Relaxed structures: I41/amd Sn(110) on Fm-3m ZrC(100)

4 cells of Sn(110) on 5 of ZrC(100), with [001] along [011]; the film is strained by +4.5% and +0.8% in the plane and −1.5% along its normal. The learned potential PET-MAD placed the film on the substrate, for up to three pairs of terminations. DFT then relaxed up to 6 Å on each side of the interface, with the rest of the substrate held and the rest of the film rigid, and the same atoms of each slab alone.

The interface (C25Sn24Zr25), relaxed in r2SCAN+rVV10:
74
Lattice="3.3272 0 0 0 16.6358 0 0 0 35.84" pbc="T T F"
C 1.662 1.66 7.132
C 1.662 4.987 7.132
C 1.662 8.315 7.132
C 1.662 11.642 7.132
C 1.662 14.969 7.132
Zr 3.324 -0.001 7.208
Zr 3.324 3.326 7.208
Zr 3.324 6.654 7.208
Zr 3.324 9.981 7.208
Zr 3.324 13.308 7.208
Zr 1.662 1.665 9.5
C 3.324 3.325 9.463
Zr 1.662 4.992 9.5
C 3.324 6.652 9.463
Zr 1.662 8.319 9.5
C 3.324 9.98 9.463
Zr 1.662 11.646 9.5
C 3.324 13.307 9.463
Zr 1.662 14.973 9.5
C 3.324 16.634 9.463
Zr 0 0 11.821
C 1.664 1.664 11.821
Zr 0 3.327 11.821
C 1.664 4.991 11.821
Zr 0 6.654 11.821
C 1.664 8.318 11.821
Zr 0 9.982 11.821
C 1.664 11.645 11.821
Zr 0 13.309 11.821
C 1.664 14.972 11.821
Zr 1.663 8.336 14.146
Zr 1.664 11.645 14.128
Zr 1.665 14.953 14.146
C 0.001 0.001 14.203
Zr 1.665 1.656 14.162
Zr 1.663 4.998 14.163
C 3.326 6.652 14.204
C 0.001 9.982 14.183
C 0 13.308 14.183
C 0 3.327 14.252
Zr 3.322 6.701 16.427
Zr 0.002 10.041 16.431
Zr 3.326 13.248 16.431
Zr 0.006 16.588 16.427
C 1.67 1.661 16.549
Zr 0 3.326 16.476
C 1.658 4.992 16.548
C 1.664 8.336 16.467
C 1.664 11.644 16.465
C 1.664 14.954 16.466
Sn 1.684 8.638 18.717
Sn 1.652 14.644 18.715
Sn 1.694 1.244 18.805
Sn 1.637 5.402 18.804
Sn 3.307 11.632 20.251
Sn 3.325 3.32 20.482
Sn 1.609 7.451 21.455
Sn 1.679 15.814 21.459
Sn 0.202 9.796 22.698
Sn 3.099 13.474 22.697
Sn 0.235 1.423 22.847
Sn 3.066 5.213 22.849
Sn 1.648 3.318 24.804
Sn 3.312 7.477 24.804
Sn 1.648 11.636 24.804
Sn 3.312 15.795 24.804
Sn 2.482 1.24 26.895
Sn 0.818 5.399 26.895
Sn 2.482 9.558 26.895
Sn 0.818 13.717 26.895
Sn 0.021 3.303 28.839
Sn 1.685 7.462 28.839
Sn 0.021 11.62 28.839
Sn 1.685 15.779 28.839

The strained slab of I41/amd Sn(110) alone (Sn24), relaxed in r2SCAN+rVV10:
24
Lattice="3.3272 0 0 0 16.6358 0 0 0 23.04" pbc="T T F"
Sn 3.205 0.61 6.569
Sn 1.542 4.769 6.569
Sn 3.21 8.928 6.567
Sn 1.541 13.088 6.568
Sn 3.247 2.932 8.419
Sn 1.588 7.092 8.417
Sn 3.246 11.25 8.418
Sn 1.584 15.409 8.418
Sn 1.385 1.043 10.477
Sn 3.044 5.203 10.476
Sn 1.384 9.361 10.476
Sn 3.048 13.52 10.477
Sn 1.649 3.312 12.493
Sn 3.313 7.471 12.493
Sn 1.649 11.63 12.493
Sn 3.313 15.789 12.493
Sn 2.483 1.234 14.583
Sn 0.819 5.393 14.583
Sn 2.483 9.552 14.583
Sn 0.819 13.711 14.583
Sn 0.022 3.297 16.528
Sn 1.686 7.456 16.528
Sn 0.022 11.615 16.528
Sn 1.686 15.774 16.528
